Relaxed structures from a DFT study of the etch step (*O)SiF3 + NH3(g) → *OH + SiF3(NH2)(g) (NH3 breaking the last Si-O back bond; once the site has reacted with 2 HF) on amorphous SiO2 with 4.1 OH per nm²

They can include metastable forms, forms that only their symmetry keeps from distorting, and reference structures, such as a clean host or a free molecule. Many lattices were held, and may come from another functional. Learned potentials proposed many of the starting structures, and made any amorphous part.

A slab (3 F, 16 H, 1 N, 59 O and 29 Si atoms), relaxed in r2SCAN+rVV10 with the first 34 atoms held:
108
Lattice="12.0481 0 0 -0.1842 12.0409 0 0 0 27.5" pbc="T T F"
H 6.495 8.504 6
H 1.397 2.37 6.221
H 5.891 4.253 6.189
H 11.44 11.547 6.235
O 0.269 11.591 6.618
O 0.771 2.226 6.933
O 8.161 3.645 7.092
H 10.633 4.226 7.212
Si 6.606 3.958 7.436
Si 6.571 8.685 7.449
Si 0.771 0.764 7.654
O 7.192 10.182 7.743
H 2.94 4.14 7.884
Si 9.444 3.98 8.027
O 5.941 2.668 8.148
O 7.549 7.546 8.092
O 5.076 8.57 8.086
O 2.237 0.405 8.21
O 6.488 5.182 8.481
O 9.145 0.083 8.704
O 11.695 0.874 8.784
O 9.067 5.368 8.81
O 3.884 10.753 8.875
O 9.703 2.679 8.951
Si 7.654 6.183 8.968
Si 7.948 10.878 9
Si 3.326 0.06 9.347
Si 10.2 1.178 9.301
Si 4.285 9.267 9.312
O 8.806 9.659 9.647
O 2.968 8.441 9.835
O 6.863 11.426 10.101
O 5.329 9.28 10.562
O 2.308 11.819 10.685
Si 2.965 4.265 9.352
O 2.985 5.864 9.487
Si 5.353 2.512 9.638
O 4.484 1.148 9.664
O 4.339 3.706 10.011
O 1.742 3.562 10.183
O 6.649 2.648 10.596
O 7.372 6.429 10.553
Si 2.867 7.017 10.584
O 10.255 1.017 10.904
Si 9.266 9.532 11.203
O 1.453 6.779 11.338
O 10.822 9.877 11.391
O 4.172 7.029 11.564
Si 1.309 3.232 11.726
Si 7.143 11.551 11.716
O 11.748 3.032 11.771
O 8.992 8.048 11.775
Si 7.552 2.572 11.933
O 9.086 3.136 11.893
Si 4.972 8.415 11.914
Si 10.409 2.167 12.038
Si 7.672 7.138 11.971
O 8.381 10.581 12.053
Si 2.061 0.257 12.162
O 7.718 0.997 12.204
O 2.063 1.885 12.252
O 0.372 11.758 12.32
O 6.423 8.037 12.487
O 1.702 4.516 12.659
Si 11.637 10.395 12.686
O 5.94 11.193 12.745
Si 1.227 6.07 12.783
O 3.988 9.237 12.879
O 0.587 9.196 13.1
O 6.762 3.284 13.16
O 7.926 6.109 13.21
H 6.963 4.217 13.329
O 11.742 6.135 13.332
O 2.819 11.603 13.281
O 10.43 1.476 13.493
O 2.057 7.037 13.809
O 10.635 10.855 13.875
Si 3.443 10.277 13.993
H 5.812 1.59 14.253
Si 1.309 8.404 14.329
Si 6.029 11.403 14.386
Si 10.793 0.284 14.579
H 9.165 2.5 14.716
O 6.287 0.942 14.788
Si 8.197 6.618 14.759
Si 11.293 6.568 14.85
O 9.754 7.023 14.861
O 2.38 9.459 14.919
O 4.663 10.74 14.936
O 7.302 10.647 15.026
O 0.222 0.584 15.179
H 7.677 2.048 15.203
H 7.407 8.758 15.152
O 7.26 7.803 15.282
O 0.145 7.858 15.325
H 8.074 11.175 15.331
N 8.541 2.516 15.525
O 9.615 0.3 15.676
O 7.836 5.3 15.662
H 8.318 3.49 15.753
O 11.541 5.254 15.765
H 0.227 0.981 16.057
H 7.477 5.498 16.533
H 11.46 5.304 16.72
Si 9.214 1.48 16.916
F 10.773 1.656 17.31
F 8.251 0.414 17.61
F 8.762 2.692 17.929

A slab (3 F, 16 H, 1 N, 59 O and 29 Si atoms), relaxed in r2SCAN+rVV10 with the first 34 atoms held:
108
Lattice="12.0481 0 0 -0.1842 12.0409 0 0 0 27.5" pbc="T T F"
H 6.495 8.504 6
H 1.397 2.37 6.221
H 5.891 4.253 6.189
H 11.44 11.547 6.235
O 0.269 11.591 6.618
O 0.771 2.226 6.933
O 8.161 3.645 7.092
H 10.633 4.226 7.212
Si 6.606 3.958 7.436
Si 6.571 8.685 7.449
Si 0.771 0.764 7.654
O 7.192 10.182 7.743
H 2.94 4.14 7.884
Si 9.444 3.98 8.027
O 5.941 2.668 8.148
O 7.549 7.546 8.092
O 5.076 8.57 8.086
O 2.237 0.405 8.21
O 6.488 5.182 8.481
O 9.145 0.083 8.704
O 11.695 0.874 8.784
O 9.067 5.368 8.81
O 3.884 10.753 8.875
O 9.703 2.679 8.951
Si 7.654 6.183 8.968
Si 7.948 10.878 9
Si 3.326 0.06 9.347
Si 10.2 1.178 9.301
Si 4.285 9.267 9.312
O 8.806 9.659 9.647
O 2.968 8.441 9.835
O 6.863 11.426 10.101
O 5.329 9.28 10.562
O 2.308 11.819 10.685
Si 2.947 4.266 9.353
O 2.972 5.865 9.492
Si 5.349 2.519 9.645
O 4.485 1.149 9.662
O 4.319 3.703 10.006
O 1.717 3.575 10.192
O 7.356 6.453 10.536
Si 2.87 7.019 10.588
O 6.609 2.678 10.652
O 10.254 1.03 10.905
Si 9.277 9.527 11.195
O 1.457 6.783 11.349
O 10.835 9.877 11.358
O 4.174 7.033 11.568
Si 1.287 3.235 11.734
Si 7.147 11.529 11.715
O 11.728 3.032 11.812
O 9.009 8.045 11.759
O 9.062 3.134 11.923
Si 4.983 8.414 11.917
Si 7.538 2.551 11.972
Si 7.683 7.14 11.954
Si 10.383 2.162 12.062
O 8.396 10.571 12.055
Si 2.058 0.266 12.154
O 7.733 0.971 12.177
O 2.052 1.891 12.25
O 0.369 11.765 12.302
O 6.436 8.038 12.49
Si 11.668 10.379 12.644
O 1.689 4.514 12.675
Si 1.22 6.071 12.789
O 5.955 11.175 12.758
O 3.993 9.235 12.884
O 0.641 9.186 13.026
O 7.969 6.078 13.135
O 6.746 3.127 13.269
O 2.801 11.606 13.282
O 11.741 6.139 13.35
O 10.404 1.43 13.498
H 7.078 3.9 13.749
O 2.053 7.024 13.83
O 10.696 10.788 13.874
Si 3.439 10.284 13.986
H 6.374 1.583 14.256
Si 1.305 8.411 14.297
Si 6.051 11.335 14.404
Si 10.74 0.231 14.544
Si 8.189 6.456 14.714
O 6.405 0.836 14.879
Si 11.277 6.582 14.869
O 9.721 6.944 14.888
O 2.357 9.475 14.909
O 4.64 10.75 14.945
O 7.233 10.427 15.037
O 0.082 0.707 15.245
H 7.288 8.511 15.2
O 7.189 7.549 15.325
O 0.111 7.909 15.279
H 8.066 10.908 15.252
O 7.875 5.02 15.431
O 9.522 0.014 15.592
H 8.589 2.932 15.846
O 11.471 5.373 15.929
H 0.411 0.185 15.981
H 9.167 0.822 16.047
H 0.302 5.044 16.13
H 7.441 1.817 16.249
H 7.577 5.069 16.348
N 8.31 2.26 16.557
Si 8.385 2.844 18.138
F 7.773 4.301 18.274
F 9.868 2.95 18.635
F 7.585 1.896 19.095

A slab (3 F, 16 H, 1 N, 59 O and 29 Si atoms), relaxed in r2SCAN+rVV10 with the first 34 atoms held:
108
Lattice="12.0481 0 0 -0.1842 12.0409 0 0 0 27.5" pbc="T T F"
H 6.495 8.504 6
H 1.397 2.37 6.221
H 5.891 4.253 6.189
H 11.44 11.547 6.235
O 0.269 11.591 6.618
O 0.771 2.226 6.933
O 8.161 3.645 7.092
H 10.633 4.226 7.212
Si 6.606 3.958 7.436
Si 6.571 8.685 7.449
Si 0.771 0.764 7.654
O 7.192 10.182 7.743
H 2.94 4.14 7.884
Si 9.444 3.98 8.027
O 5.941 2.668 8.148
O 7.549 7.546 8.092
O 5.076 8.57 8.086
O 2.237 0.405 8.21
O 6.488 5.182 8.481
O 9.145 0.083 8.704
O 11.695 0.874 8.784
O 9.067 5.368 8.81
O 3.884 10.753 8.875
O 9.703 2.679 8.951
Si 7.654 6.183 8.968
Si 7.948 10.878 9
Si 3.326 0.06 9.347
Si 10.2 1.178 9.301
Si 4.285 9.267 9.312
O 8.806 9.659 9.647
O 2.968 8.441 9.835
O 6.863 11.426 10.101
O 5.329 9.28 10.562
O 2.308 11.819 10.685
Si 2.96 4.271 9.347
O 2.971 5.868 9.492
Si 5.348 2.517 9.649
O 4.48 1.152 9.657
O 4.334 3.716 10
O 1.738 3.559 10.169
O 7.33 6.465 10.523
Si 2.86 7.021 10.59
O 6.582 2.644 10.69
O 10.272 1.055 10.906
Si 9.247 9.513 11.205
O 1.443 6.791 11.344
O 10.778 9.915 11.437
O 4.165 7.034 11.569
O 11.725 3.104 11.742
Si 1.293 3.247 11.71
O 9.008 8.022 11.748
Si 7.139 11.535 11.705
O 9.038 3.166 11.88
Si 7.679 7.12 11.948
Si 4.984 8.406 11.919
Si 10.385 2.238 12.016
Si 7.537 2.527 11.993
O 8.316 10.502 12.086
Si 2.044 0.26 12.155
O 7.816 0.948 12.152
O 2.02 1.888 12.248
O 0.354 11.764 12.306
O 6.434 8.014 12.508
O 1.717 4.521 12.647
Si 11.597 10.436 12.723
O 5.914 11.238 12.728
Si 1.218 6.067 12.785
O 4.015 9.237 12.9
O 8.002 6.024 13.071
O 0.512 9.219 13.158
O 6.763 3.029 13.323
O 2.785 11.585 13.277
O 11.741 6.092 13.353
O 10.447 1.578 13.482
O 2.031 7.053 13.808
H 7.215 3.651 13.938
O 10.621 10.967 13.924
Si 3.416 10.268 13.996
H 6.513 1.535 14.368
Si 1.257 8.395 14.351
Si 6.041 11.29 14.366
Si 10.87 0.438 14.549
Si 8.246 6.167 14.673
H 8.087 10.441 14.651
O 6.544 0.734 14.932
Si 11.329 6.451 14.912
O 2.35 9.448 14.921
O 7.182 10.267 14.944
O 4.629 10.759 14.946
O 9.742 6.717 14.959
O 0.335 0.652 15.096
O 8.029 4.622 15.128
H 7.156 8.074 15.231
O 0.095 7.818 15.333
O 7.179 7.124 15.409
O 9.762 0.488 15.74
H 0.476 1.424 15.653
O 11.786 5.293 15.936
H 8.205 4.254 16.002
H 11.32 4.452 16.019
F 10.754 2.577 16.521
H 7.294 0.574 16.672
Si 9.533 1.538 16.976
F 8.464 2.763 16.992
N 7.975 0.448 17.433
H 8.018 11.499 17.473
H 7.542 0.718 18.311
F 10.166 1.188 18.396

A slab (3 F, 16 H, 1 N, 59 O and 29 Si atoms), relaxed in r2SCAN+rVV10 with the first 34 atoms held:
108
Lattice="12.0481 0 0 -0.1842 12.0409 0 0 0 27.5" pbc="T T F"
H 6.495 8.504 6
H 1.397 2.37 6.221
H 5.891 4.253 6.189
H 11.44 11.547 6.235
O 0.269 11.591 6.618
O 0.771 2.226 6.933
O 8.161 3.645 7.092
H 10.633 4.226 7.212
Si 6.606 3.958 7.436
Si 6.571 8.685 7.449
Si 0.771 0.764 7.654
O 7.192 10.182 7.743
H 2.94 4.14 7.884
Si 9.444 3.98 8.027
O 5.941 2.668 8.148
O 7.549 7.546 8.092
O 5.076 8.57 8.086
O 2.237 0.405 8.21
O 6.488 5.182 8.481
O 9.145 0.083 8.704
O 11.695 0.874 8.784
O 9.067 5.368 8.81
O 3.884 10.753 8.875
O 9.703 2.679 8.951
Si 7.654 6.183 8.968
Si 7.948 10.878 9
Si 3.326 0.06 9.347
Si 10.2 1.178 9.301
Si 4.285 9.267 9.312
O 8.806 9.659 9.647
O 2.968 8.441 9.835
O 6.863 11.426 10.101
O 5.329 9.28 10.562
O 2.308 11.819 10.685
Si 2.957 4.271 9.349
O 2.974 5.869 9.492
Si 5.349 2.517 9.65
O 4.482 1.15 9.658
O 4.329 3.712 10
O 1.732 3.573 10.181
O 7.324 6.468 10.521
Si 2.866 7.021 10.59
O 6.581 2.654 10.694
O 10.272 1.047 10.905
Si 9.249 9.507 11.203
O 1.45 6.791 11.348
O 10.787 9.896 11.422
O 4.168 7.036 11.572
Si 1.292 3.246 11.72
O 9.003 8.016 11.747
Si 7.143 11.532 11.704
O 11.728 3.086 11.764
O 9.049 3.156 11.886
Si 7.672 7.118 11.948
Si 4.986 8.411 11.921
Si 10.387 2.215 12.032
Si 7.544 2.531 11.991
O 8.329 10.508 12.081
Si 2.045 0.262 12.155
O 7.806 0.949 12.151
O 2.031 1.89 12.246
O 0.355 11.762 12.298
O 6.435 8.023 12.51
O 1.708 4.521 12.665
Si 11.608 10.423 12.704
O 5.921 11.225 12.728
Si 1.222 6.073 12.787
O 4.013 9.239 12.901
O 7.972 6.013 13.068
O 0.542 9.213 13.127
O 6.784 3.052 13.326
O 2.79 11.59 13.275
O 11.746 6.108 13.358
O 10.435 1.535 13.489
O 2.037 7.046 13.822
H 7.274 3.639 13.942
O 10.632 10.933 13.909
Si 3.424 10.278 13.994
H 6.5 1.564 14.325
Si 1.271 8.407 14.339
Si 6.043 11.31 14.367
Si 10.9 0.4 14.55
Si 8.25 6.179 14.665
H 8.097 10.481 14.705
O 6.516 0.77 14.901
Si 11.271 6.525 14.879
O 9.704 6.87 14.875
O 2.358 9.455 14.92
O 4.633 10.769 14.946
O 0.38 0.636 15.042
O 7.184 10.308 14.971
O 8.146 4.634 15.149
O 0.1 7.847 15.322
H 7.109 8.031 15.255
O 7.139 7.078 15.414
O 9.835 0.439 15.777
H 0.449 1.245 15.788
H 8.551 4.271 15.948
O 11.424 5.303 15.927
H 0.217 4.887 16.121
H 7.337 0.744 16.565
F 11.128 2.182 16.905
Si 9.693 1.393 17.107
F 8.85 2.779 17.052
N 7.943 0.546 17.374
H 7.849 11.575 17.434
H 7.483 0.871 18.219
F 10.081 0.823 18.551

A slab (3 F, 16 H, 1 N, 59 O and 29 Si atoms), relaxed in r2SCAN+rVV10 with the first 34 atoms held:
108
Lattice="12.0481 0 0 -0.1842 12.0409 0 0 0 27.5" pbc="T T F"
H 6.495 8.504 6
H 1.397 2.37 6.221
H 5.891 4.253 6.189
H 11.44 11.547 6.235
O 0.269 11.591 6.618
O 0.771 2.226 6.933
O 8.161 3.645 7.092
H 10.633 4.226 7.212
Si 6.606 3.958 7.436
Si 6.571 8.685 7.449
Si 0.771 0.764 7.654
O 7.192 10.182 7.743
H 2.94 4.14 7.884
Si 9.444 3.98 8.027
O 5.941 2.668 8.148
O 7.549 7.546 8.092
O 5.076 8.57 8.086
O 2.237 0.405 8.21
O 6.488 5.182 8.481
O 9.145 0.083 8.704
O 11.695 0.874 8.784
O 9.067 5.368 8.81
O 3.884 10.753 8.875
O 9.703 2.679 8.951
Si 7.654 6.183 8.968
Si 7.948 10.878 9
Si 3.326 0.06 9.347
Si 10.2 1.178 9.301
Si 4.285 9.267 9.312
O 8.806 9.659 9.647
O 2.968 8.441 9.835
O 6.863 11.426 10.101
O 5.329 9.28 10.562
O 2.308 11.819 10.685
Si 2.955 4.269 9.346
O 2.966 5.868 9.492
Si 5.346 2.518 9.646
O 4.48 1.151 9.657
O 4.327 3.713 10
O 1.727 3.563 10.165
O 7.324 6.467 10.524
Si 2.854 7.021 10.588
O 6.585 2.653 10.677
O 10.263 1.054 10.906
Si 9.25 9.518 11.205
O 1.438 6.793 11.346
O 10.784 9.903 11.439
O 4.159 7.034 11.571
O 11.718 3.103 11.745
Si 1.286 3.246 11.705
O 9 8.025 11.748
Si 7.138 11.528 11.715
O 9.033 3.163 11.89
Si 7.675 7.126 11.946
Si 4.974 8.41 11.915
Si 10.379 2.23 12.022
Si 7.529 2.53 11.987
Si 2.035 0.264 12.149
O 8.327 10.51 12.076
O 7.789 0.952 12.157
O 2.019 1.891 12.24
O 0.347 11.766 12.274
O 6.416 7.998 12.521
O 1.716 4.519 12.642
Si 11.606 10.436 12.719
Si 1.217 6.063 12.784
O 5.93 11.208 12.755
O 4.007 9.232 12.905
O 8.004 6.025 13.071
O 0.532 9.217 13.137
O 6.734 3.056 13.297
O 2.769 11.585 13.271
O 11.742 6.081 13.362
O 10.439 1.567 13.482
O 2.03 7.046 13.812
H 7.178 3.67 13.921
O 10.673 10.968 13.941
Si 3.405 10.277 13.992
H 6.46 1.562 14.344
Si 1.256 8.397 14.342
Si 6.036 11.315 14.399
Si 10.911 0.44 14.55
Si 8.272 6.167 14.664
O 6.465 0.783 14.936
Si 11.364 6.429 14.93
O 2.35 9.443 14.921
O 4.607 10.768 14.945
O 0.397 0.694 15.031
O 9.766 6.63 15.017
H 7.288 9.498 14.972
O 7.24 10.46 15.059
O 7.893 4.669 15.161
H 6.385 7.188 15.258
O 7.334 7.332 15.327
O 0.092 7.822 15.325
H 0.528 1.446 15.617
O 9.87 0.534 15.786
O 11.879 5.293 15.948
H 8.206 4.234 15.966
H 11.429 4.448 16.074
H 7.324 0.683 16.627
F 10.834 2.625 16.593
Si 9.59 1.586 16.997
F 8.53 2.825 16.953
H 8.045 11.551 17.308
N 8.01 0.501 17.373
H 7.579 0.689 18.273
F 10.148 1.258 18.453

A slab (3 F, 16 H, 1 N, 59 O and 29 Si atoms), relaxed in r2SCAN+rVV10 with the first 34 atoms held:
108
Lattice="12.0481 0 0 -0.1842 12.0409 0 0 0 27.5" pbc="T T F"
H 6.495 8.504 6
H 1.397 2.37 6.221
H 5.891 4.253 6.189
H 11.44 11.547 6.235
O 0.269 11.591 6.618
O 0.771 2.226 6.933
O 8.161 3.645 7.092
H 10.633 4.226 7.212
Si 6.606 3.958 7.436
Si 6.571 8.685 7.449
Si 0.771 0.764 7.654
O 7.192 10.182 7.743
H 2.94 4.14 7.884
Si 9.444 3.98 8.027
O 5.941 2.668 8.148
O 7.549 7.546 8.092
O 5.076 8.57 8.086
O 2.237 0.405 8.21
O 6.488 5.182 8.481
O 9.145 0.083 8.704
O 11.695 0.874 8.784
O 9.067 5.368 8.81
O 3.884 10.753 8.875
O 9.703 2.679 8.951
Si 7.654 6.183 8.968
Si 7.948 10.878 9
Si 3.326 0.06 9.347
Si 10.2 1.178 9.301
Si 4.285 9.267 9.312
O 8.806 9.659 9.647
O 2.968 8.441 9.835
O 6.863 11.426 10.101
O 5.329 9.28 10.562
O 2.308 11.819 10.685
Si 2.948 4.268 9.349
O 2.97 5.867 9.487
O 4.482 1.151 9.66
Si 5.35 2.52 9.653
O 4.318 3.707 10
O 1.716 3.577 10.183
O 7.341 6.48 10.52
Si 2.873 7.019 10.586
O 6.575 2.673 10.702
O 10.267 1.04 10.905
Si 9.268 9.524 11.195
O 1.457 6.794 11.345
O 10.817 9.909 11.371
O 4.176 7.03 11.565
Si 1.285 3.245 11.725
Si 7.146 11.53 11.709
O 11.724 3.056 11.795
O 9.019 8.041 11.753
O 9.045 3.144 11.908
Si 7.694 7.13 11.948
Si 4.994 8.406 11.917
Si 10.373 2.196 12.042
Si 7.526 2.541 12.014
O 8.374 10.547 12.068
Si 2.058 0.274 12.151
O 7.777 0.956 12.152
O 2.049 1.899 12.246
O 0.362 11.791 12.317
O 6.442 8.018 12.504
O 1.691 4.523 12.667
Si 11.647 10.413 12.653
O 5.944 11.179 12.741
Si 1.206 6.075 12.777
O 4.003 9.227 12.89
O 0.611 9.216 13.036
O 8.015 6.023 13.056
O 6.779 3.059 13.348
O 11.723 6.137 13.32
O 2.792 11.601 13.279
O 10.416 1.478 13.489
O 2.021 7.033 13.834
O 10.671 10.846 13.887
H 7.25 3.663 13.977
Si 3.433 10.278 13.98
Si 1.268 8.419 14.296
H 6.609 1.442 14.4
Si 6.088 11.22 14.389
Si 10.751 0.302 14.531
Si 8.209 6.152 14.671
O 6.686 0.636 14.944
Si 11.28 6.533 14.859
O 9.701 6.759 14.932
O 2.341 9.473 14.902
O 7.157 10.108 14.921
H 8.08 10.389 14.92
O 4.636 10.755 14.938
O 7.993 4.643 15.2
O 0.048 7.918 15.248
H 7.128 8.079 15.218
O 0.069 0.748 15.283
O 7.135 7.125 15.391
O 9.51 0.154 15.581
O 11.644 5.35 15.906
H 0.416 0.191 15.985
H 7.492 4.549 16.085
H 0.517 5.141 16.069
F 8.285 2.157 16.825
Si 8.898 0.72 16.939
H 5.584 4.476 17.181
N 6.563 4.557 17.43
F 7.638 11.778 17.511
H 6.678 5.437 17.92
F 10.045 0.822 18.015
H 6.788 3.801 18.066

A slab (14 H, 59 O and 28 Si atoms), relaxed in r2SCAN+rVV10 with the first 34 atoms held:
101
Lattice="12.0481 0 0 -0.1842 12.0409 0 0 0 27.5" pbc="T T F"
H 6.495 8.504 6
H 1.397 2.37 6.221
H 5.891 4.253 6.189
H 11.44 11.547 6.235
O 0.269 11.591 6.618
O 0.771 2.226 6.933
O 8.161 3.645 7.092
H 10.633 4.226 7.212
Si 6.606 3.958 7.436
Si 6.571 8.685 7.449
Si 0.771 0.764 7.654
O 7.192 10.182 7.743
H 2.94 4.14 7.884
Si 9.444 3.98 8.027
O 5.941 2.668 8.148
O 7.549 7.546 8.092
O 5.076 8.57 8.086
O 2.237 0.405 8.21
O 6.488 5.182 8.481
O 9.145 0.083 8.704
O 11.695 0.874 8.784
O 9.067 5.368 8.81
O 3.884 10.753 8.875
O 9.703 2.679 8.951
Si 7.654 6.183 8.968
Si 7.948 10.878 9
Si 3.326 0.06 9.347
Si 10.2 1.178 9.301
Si 4.285 9.267 9.312
O 8.806 9.659 9.647
O 2.968 8.441 9.835
O 6.863 11.426 10.101
O 5.329 9.28 10.562
O 2.308 11.819 10.685
Si 2.942 4.27 9.352
O 2.975 5.868 9.496
Si 5.346 2.52 9.649
O 4.484 1.148 9.661
O 4.311 3.702 10.002
O 1.708 3.587 10.19
O 7.348 6.468 10.528
Si 2.871 7.023 10.592
O 6.581 2.68 10.686
O 10.26 1.039 10.905
Si 9.286 9.525 11.192
O 1.456 6.794 11.352
O 10.839 9.891 11.366
O 4.171 7.041 11.577
Si 1.279 3.248 11.732
Si 7.158 11.522 11.709
O 11.719 3.051 11.811
O 9.021 8.042 11.753
O 9.044 3.14 11.918
Si 7.694 7.138 11.949
Si 4.992 8.415 11.922
Si 7.525 2.541 11.996
Si 2.054 0.278 12.149
Si 10.371 2.181 12.055
O 8.4 10.561 12.058
O 7.757 0.959 12.153
O 2.048 1.903 12.245
O 0.363 11.789 12.319
O 6.445 8.028 12.5
O 1.686 4.526 12.676
Si 11.654 10.407 12.659
Si 1.218 6.082 12.79
O 5.973 11.149 12.756
O 4.018 9.243 12.905
O 0.633 9.219 13.042
O 8.004 6.047 13.089
O 6.751 3.067 13.321
O 2.799 11.614 13.274
O 11.739 6.146 13.352
O 10.399 1.453 13.491
O 2.043 7.042 13.834
H 7.194 3.694 13.923
O 10.667 10.812 13.879
Si 3.442 10.301 13.985
Si 1.298 8.431 14.302
H 6.543 1.459 14.369
Si 6.104 11.224 14.401
Si 10.624 0.25 14.551
Si 8.227 6.28 14.686
O 6.732 0.667 14.906
Si 11.295 6.571 14.88
O 9.721 6.858 14.932
O 2.365 9.486 14.911
O 4.638 10.804 14.94
O 7.178 10.162 15
O 8.022 4.753 15.237
H 8.053 10.549 15.195
O 0.093 7.929 15.273
H 7.182 8.217 15.251
H 8.51 0.577 15.351
O 11.947 0.673 15.395
O 7.16 7.253 15.387
O 9.322 0.058 15.5
O 11.57 5.38 15.944
H 0.162 0.109 16.126
H 0.416 5.061 16.082
H 8.022 4.601 16.185
